Relaxed structures from a DFT study of Cl on O's site in amorphous Ga-Zn oxide (Ga:Zn = 1:1)

They can include metastable forms and reference structures, such as a clean host or a free molecule. Learned potentials proposed many of the starting structures, and made any amorphous part.

A periodic cell (ClGa36O89Zn36, charge -1), relaxed in r2SCAN:
162
Lattice="12.6973 0 0 0 12.6973 0 0 0 12.6973" pbc="T T T"
O 7.998 0.989 0.143
O 5.35 1.094 0.144
Zn 7.089 7.352 0.093
O 0.415 7.278 0.239
Zn 6.679 2.478 0.541
Zn 3.544 1.179 0.82
Ga 0.387 5.537 0.831
O 2.88 12.017 0.935
O 7.144 11.298 0.981
Zn 11.967 8.802 1.255
O 10.267 12.33 1.334
Ga 11.29 1.286 1.475
O 5.854 6.214 1.538
O 7.854 8.477 1.466
Zn 1.053 11.817 1.516
Zn 10.075 4.576 1.607
Ga 8.413 12.563 1.571
O 0.354 0.965 1.766
O 3.125 8.169 1.772
Cl 2.253 4.673 2.013
O 0.561 9.992 2.069
O 7.09 3.376 2.198
O 11.858 5.34 2.169
Ga 6.882 9.847 2.185
O 10.469 2.755 2.284
O 8.735 5.776 2.393
O 10.759 7.974 2.549
Ga 6.974 5.177 2.581
Zn 4.703 7.378 2.648
Ga 8.961 7.618 2.644
O 3.483 1.625 2.694
Ga 1.828 8.908 2.798
O 7.861 0.702 3.105
O 5.622 8.98 3.206
O 0.861 7.351 3.348
Ga 11.78 6.709 3.404
O 8.042 10.617 3.378
O 5.008 11.656 3.535
Ga 3.686 0.163 3.749
Zn 0.633 1.088 3.663
Ga 7.516 2.41 3.69
Ga 2.058 6.015 3.821
O 1.895 12.268 3.824
O 11.377 0.818 3.963
Zn 3.27 2.972 4.03
Zn 6.802 12.08 4.032
Ga 10.527 2.456 4.109
O 3.703 6.582 4.249
O 6.435 5.241 4.324
O 8.417 7.958 4.438
O 2.493 9.599 4.391
Zn 4.464 9.963 4.377
O 8.91 3.014 4.716
Zn 10.752 11.966 4.933
O 1.573 2.199 4.987
Zn 5.113 3.972 4.979
O 1.007 5.224 5.049
Ga 1.489 10.975 5.034
O 6.373 2.371 5.145
O 11.223 6.497 5.106
Ga 8.252 9.828 5.064
Zn 7.193 6.587 5.429
O 10.059 10.14 5.366
O 11.519 3.335 5.458
O 3.979 0.617 5.572
O 12.475 11.068 5.598
Ga 0.63 3.586 5.739
O 7.293 11.397 5.762
Zn 9.759 7.482 5.906
Ga 3.917 6.434 6.105
O 9.741 0.407 6.169
Zn 0.285 6.683 6.245
Zn 5.655 0.906 6.274
O 5.535 7.271 6.319
Zn 10.463 4.856 6.437
O 4.547 9.972 6.373
Zn 2.366 1.105 6.496
Zn 7.9 2.847 6.539
O 8.744 5.924 6.507
Ga 11.405 9.722 6.594
O 2.309 7.015 6.749
Zn 10.909 1.755 6.83
O 7.637 8.944 6.775
O 1.97 11.724 6.791
O 4.229 4.757 6.964
Ga 8.316 12.333 6.975
O 12.648 8.447 7.071
Ga 5.823 8.885 7.133
O 12.63 1.066 7.363
O 9.742 3.188 7.438
O 7.127 0.996 7.469
O 1.008 3.71 7.528
Ga 3.4 10.753 7.567
Ga 0.196 11.962 7.593
O 11.693 5.906 7.703
O 10.164 8.431 7.651
O 6.965 3.883 7.864
O 11.319 11.065 7.859
Zn 2.892 3.728 8.221
Zn 8.056 5.582 8.234
Ga 8.675 9.35 8.273
O 2.673 1.678 8.365
Ga 5.5 4.802 8.369
Ga 2.242 7.765 8.402
O 8.579 11.192 8.352
Ga 11.711 7.65 8.633
O 2.43 9.576 8.569
O 4.419 11.857 8.614
Zn 0.59 2.186 8.794
O 6.388 6.333 8.912
Zn 0.089 4.954 8.953
O 5.767 9.163 8.975
Ga 9.647 3.285 9.256
O 3.73 7.09 9.288
Zn 7.002 1.213 9.42
O 0.858 6.994 9.408
Ga 3.689 0.603 9.494
O 0.497 11.799 9.507
O 4.315 4.202 9.68
Zn 11.294 10.893 9.749
O 11.453 3.476 9.809
O 8.929 4.88 9.774
O 8.77 1.84 9.917
O 1.685 4.32 9.932
Ga 5.436 7.561 9.885
O 12.181 9.173 9.943
Zn 5.566 10.851 9.895
O 5.164 1.596 9.963
O 8.632 9.241 10.103
Zn 1.284 9.992 10.085
Zn 8.489 11.17 10.325
Zn 2.98 5.713 10.374
O 10.944 6.953 10.379
O 6.93 12.198 10.565
O 0.681 1.849 10.722
O 2.747 12.486 10.898
Ga 0.902 0.073 11.044
O 10.171 11.878 11.013
Ga 4.776 2.986 11.097
Ga 9.7 5.761 11.144
Zn 12.658 7.63 11.126
Ga 1.695 3.26 11.427
Zn 9.776 8.493 11.438
Zn 9.4 1.063 11.521
Ga 11.521 3.289 11.659
O 5.568 7.353 11.668
O 2.323 9.555 11.673
O 5.04 10.902 11.782
O 3.222 2.632 12.09
O 8.819 6.965 12.133
Ga 3.272 11.068 12.145
O 5.879 3.938 12.165
O 3.049 6.032 12.229
Ga 6.233 12.287 12.333
O 11.032 1.695 12.359
O 0.36 4.058 12.427
O 10.333 4.525 12.355
O 0.091 11.796 12.351
Zn 4.923 5.616 12.572
Zn 2.652 7.873 12.621
O 10.809 9.564 12.645
Ga 11.012 11.361 12.593

A periodic cell (ClGa36O89Zn36, charge -1), relaxed in HSE06:
162
Lattice="12.6973 0 0 0 12.6973 0 0 0 12.6973" pbc="T T T"
O 7.997 0.99 0.137
Zn 7.094 7.348 0.095
O 5.354 1.079 0.154
O 0.407 7.269 0.233
Zn 6.672 2.476 0.541
Zn 3.55 1.171 0.827
Ga 0.386 5.537 0.833
O 2.868 12.014 0.92
O 7.144 11.298 0.985
Zn 11.956 8.805 1.257
O 10.26 12.341 1.321
Ga 11.289 1.291 1.468
O 5.86 6.212 1.539
O 7.859 8.471 1.472
Zn 1.046 11.81 1.5
Zn 10.086 4.58 1.612
Ga 8.408 12.57 1.559
O 0.34 0.95 1.772
O 3.113 8.167 1.782
Cl 2.253 4.697 2.003
O 0.56 9.986 2.071
O 7.094 3.376 2.201
O 11.867 5.346 2.174
Ga 6.891 9.841 2.182
O 10.485 2.757 2.29
O 8.736 5.78 2.386
Ga 6.98 5.176 2.574
Zn 4.702 7.381 2.647
O 10.759 7.964 2.552
O 3.472 1.618 2.698
Ga 8.962 7.617 2.651
Ga 1.821 8.905 2.807
O 7.858 0.7 3.092
O 5.611 8.995 3.183
Ga 11.786 6.711 3.408
O 0.864 7.349 3.362
O 8.043 10.605 3.378
O 5.001 11.672 3.557
Zn 0.629 1.075 3.666
Ga 7.524 2.404 3.685
Ga 3.682 0.176 3.768
Ga 2.06 6.013 3.828
O 1.9 12.272 3.849
O 11.377 0.82 3.978
Zn 3.25 2.982 4.017
Zn 6.808 12.069 4.016
Ga 10.534 2.454 4.11
O 6.447 5.252 4.313
O 3.701 6.58 4.255
O 8.419 7.961 4.441
O 2.487 9.606 4.389
Zn 4.462 9.971 4.374
O 8.916 2.997 4.712
Zn 5.123 3.979 4.949
Zn 10.757 11.965 4.949
O 1.559 2.203 4.99
O 1.009 5.219 5.049
Ga 1.49 10.974 5.043
O 6.384 2.374 5.135
O 11.226 6.501 5.103
Ga 8.263 9.832 5.066
Zn 7.195 6.589 5.431
O 10.069 10.128 5.368
O 11.518 3.334 5.462
O 3.978 0.637 5.582
O 12.481 11.063 5.608
Ga 0.626 3.588 5.742
O 7.313 11.402 5.749
Zn 9.759 7.479 5.908
Ga 3.917 6.435 6.107
O 9.746 0.404 6.181
Zn 0.284 6.685 6.246
Zn 5.653 0.94 6.279
O 5.533 7.274 6.322
Zn 10.463 4.859 6.445
O 4.553 9.973 6.378
Zn 2.358 1.103 6.493
Zn 7.903 2.851 6.54
O 8.744 5.928 6.515
Ga 11.409 9.723 6.6
O 2.313 7.018 6.748
Zn 10.912 1.756 6.831
O 7.636 8.956 6.777
O 1.97 11.714 6.797
O 4.219 4.768 6.974
Ga 8.312 12.338 6.969
O 12.644 8.446 7.075
Ga 5.825 8.884 7.137
O 12.63 1.057 7.374
O 9.745 3.189 7.449
O 7.128 0.994 7.472
O 1.004 3.706 7.528
O 10.169 8.436 7.648
Ga 3.401 10.744 7.57
Ga 0.199 11.958 7.595
O 11.696 5.911 7.703
O 6.952 3.888 7.854
O 11.329 11.062 7.862
Zn 2.891 3.732 8.219
Zn 8.043 5.572 8.24
Ga 8.687 9.362 8.262
O 8.583 11.198 8.34
O 2.681 1.676 8.364
Ga 5.491 4.803 8.367
Ga 2.243 7.756 8.4
Ga 11.715 7.65 8.63
O 2.432 9.564 8.561
O 4.405 11.848 8.625
Zn 0.621 2.175 8.79
O 6.376 6.329 8.907
Zn 0.081 4.945 8.954
O 5.76 9.154 8.976
Ga 9.646 3.287 9.262
O 3.724 7.087 9.292
Zn 7 1.207 9.426
O 0.862 6.987 9.406
Ga 3.688 0.6 9.496
O 0.503 11.793 9.506
O 4.315 4.199 9.678
Zn 11.309 10.89 9.75
O 11.444 3.488 9.824
O 8.932 4.879 9.776
O 8.766 1.851 9.926
O 1.685 4.308 9.934
Ga 5.43 7.554 9.881
O 12.186 9.165 9.944
Zn 5.559 10.843 9.9
O 5.157 1.592 9.97
O 8.647 9.257 10.086
Zn 1.292 9.983 10.076
Zn 8.497 11.182 10.308
Zn 2.972 5.708 10.376
O 10.942 6.952 10.37
O 6.926 12.187 10.57
O 0.681 1.84 10.719
O 2.742 12.482 10.891
Ga 0.902 0.067 11.039
O 10.175 11.88 11.009
Ga 4.764 2.986 11.092
Ga 9.699 5.766 11.139
Zn 12.654 7.615 11.118
Ga 1.687 3.249 11.425
Zn 9.775 8.497 11.426
Zn 9.405 1.067 11.522
Ga 11.518 3.307 11.666
O 5.58 7.347 11.659
O 2.326 9.556 11.67
O 5.035 10.902 11.785
O 3.215 2.626 12.082
O 8.813 6.972 12.11
Ga 3.269 11.067 12.138
O 5.868 3.927 12.16
O 3.058 6.037 12.224
O 0.078 11.804 12.342
Ga 6.229 12.278 12.335
O 11.028 1.718 12.362
O 0.364 4.061 12.427
O 10.341 4.547 12.358
Zn 4.93 5.618 12.571
Zn 2.656 7.875 12.632
O 10.806 9.571 12.643
Ga 11.005 11.364 12.59

A periodic cell (Ga36O90Zn36), relaxed in r2SCAN:
162
Lattice="12.6973 0 0 0 12.6973 0 0 0 12.6973" pbc="T T T"
O 8.05 1.022 0.113
O 5.401 1.054 0.145
Zn 7.062 7.306 0.085
O 0.459 7.2 0.26
Zn 6.712 2.478 0.486
Zn 3.61 1.099 0.788
O 2.881 11.991 0.938
Ga 0.597 5.446 0.974
O 7.181 11.298 0.958
Zn 12.003 8.763 1.229
O 10.294 12.339 1.323
Ga 11.291 1.315 1.439
O 7.828 8.459 1.442
Zn 10.095 4.617 1.543
O 5.838 6.215 1.545
Zn 1.046 11.863 1.503
Ga 8.435 12.589 1.532
O 0.354 1.024 1.832
O 3.07 8.114 1.795
O 0.547 10.035 2.042
O 11.839 5.361 2.136
O 7.069 3.375 2.165
O 1.903 4.821 2.206
Ga 6.89 9.849 2.152
O 10.454 2.772 2.264
O 8.722 5.773 2.375
O 10.738 7.999 2.521
O 3.517 1.792 2.615
Ga 6.96 5.165 2.574
Zn 4.694 7.412 2.645
Ga 8.952 7.615 2.614
Ga 1.803 8.951 2.788
Zn 2.227 3.089 2.903
O 7.898 0.691 3.082
O 5.523 9.103 3.126
O 0.818 7.416 3.339
Ga 11.756 6.724 3.364
O 7.992 10.622 3.388
Ga 7.455 2.378 3.64
Ga 2.009 6.015 3.616
O 4.924 11.921 3.735
Zn 0.465 1.002 3.78
Ga 3.642 0.501 3.914
O 1.911 12.409 3.941
O 11.27 0.834 4.037
Zn 6.79 12.12 4.03
Ga 10.465 2.503 4.083
O 3.697 6.414 4.135
O 6.432 5.255 4.323
Zn 4.432 10.131 4.335
O 8.407 7.979 4.408
O 2.49 9.663 4.355
O 1.506 2.419 4.688
O 8.826 2.96 4.731
O 6.216 2.249 4.991
O 1.098 5.323 5.049
Ga 1.5 11.016 5.045
Zn 10.682 11.97 4.986
O 11.246 6.53 5.088
Ga 8.224 9.845 5.066
O 11.496 3.379 5.421
Zn 7.211 6.64 5.384
O 10.034 10.15 5.381
Zn 5.707 4.012 5.593
O 12.469 11.097 5.596
O 3.838 0.951 5.719
Ga 0.621 3.697 5.657
O 7.304 11.428 5.764
Zn 9.78 7.52 5.86
Ga 3.868 6.433 5.977
Zn 0.338 6.774 6.184
O 9.743 0.446 6.269
Zn 5.578 0.943 6.346
O 5.504 7.237 6.282
Zn 10.502 4.911 6.423
O 4.544 9.983 6.353
O 8.779 5.949 6.451
Zn 2.157 1.181 6.555
Zn 8.059 2.686 6.583
Ga 11.397 9.739 6.598
O 2.346 7.096 6.718
Zn 11.014 1.777 6.761
O 4.196 4.723 6.816
O 7.607 8.93 6.754
O 1.982 11.674 6.816
Ga 8.305 12.328 7.006
O 12.655 8.483 7.085
Ga 5.787 8.857 7.101
O 0.082 1.054 7.26
O 9.804 3.189 7.436
O 6.785 4.014 7.373
O 7.123 1.04 7.465
O 1.027 3.667 7.459
O 10.161 8.436 7.634
Ga 3.409 10.722 7.588
Ga 0.215 11.923 7.598
O 11.746 5.924 7.676
O 11.307 11.085 7.865
Zn 8.059 5.557 8.136
Zn 2.877 3.662 8.242
Ga 5.424 4.878 8.3
Ga 8.652 9.326 8.259
O 2.632 1.658 8.45
Ga 2.301 7.732 8.412
O 8.535 11.168 8.365
Ga 11.714 7.649 8.621
O 2.503 9.533 8.638
O 4.446 11.842 8.611
Zn 0.564 2.2 8.818
Zn 0.138 4.97 8.914
O 6.425 6.287 8.896
O 5.75 9.106 8.956
O 3.777 6.957 9.246
Ga 9.714 3.249 9.257
O 0.924 6.956 9.431
Ga 3.694 0.57 9.509
Zn 7.021 1.12 9.461
O 0.499 11.759 9.507
O 4.321 4.163 9.594
O 8.888 4.821 9.689
O 11.506 3.458 9.798
Zn 11.304 10.843 9.754
O 8.793 1.806 9.872
O 1.685 4.272 9.925
Ga 5.451 7.51 9.88
O 12.183 9.114 9.949
Zn 5.554 10.791 9.893
O 5.187 1.566 9.951
O 8.635 9.199 10.089
Zn 1.282 9.93 10.099
O 10.94 6.896 10.344
Zn 8.511 11.121 10.343
Zn 2.909 5.718 10.415
O 6.934 12.134 10.567
O 0.684 1.819 10.732
O 2.757 12.433 10.904
Ga 0.917 0.043 11.033
Ga 4.786 2.982 11.048
O 10.186 11.851 11.012
Ga 9.652 5.725 11.075
Zn 12.639 7.524 11.148
Ga 1.711 3.222 11.44
Zn 9.774 8.457 11.44
Zn 9.446 1.052 11.49
Ga 11.566 3.313 11.669
O 5.537 7.288 11.658
O 2.301 9.505 11.699
O 5.032 10.85 11.786
O 3.255 2.589 12.059
O 5.877 3.931 12.126
O 8.78 6.928 12.075
Ga 3.26 11.01 12.155
O 11.064 1.704 12.333
O 10.287 4.487 12.284
O 2.988 5.937 12.288
Ga 6.225 12.23 12.321
O 0.094 11.818 12.369
O 0.412 4.011 12.489
Zn 4.88 5.575 12.606
O 10.831 9.534 12.622
Ga 11.025 11.335 12.599
Zn 2.558 7.808 12.66
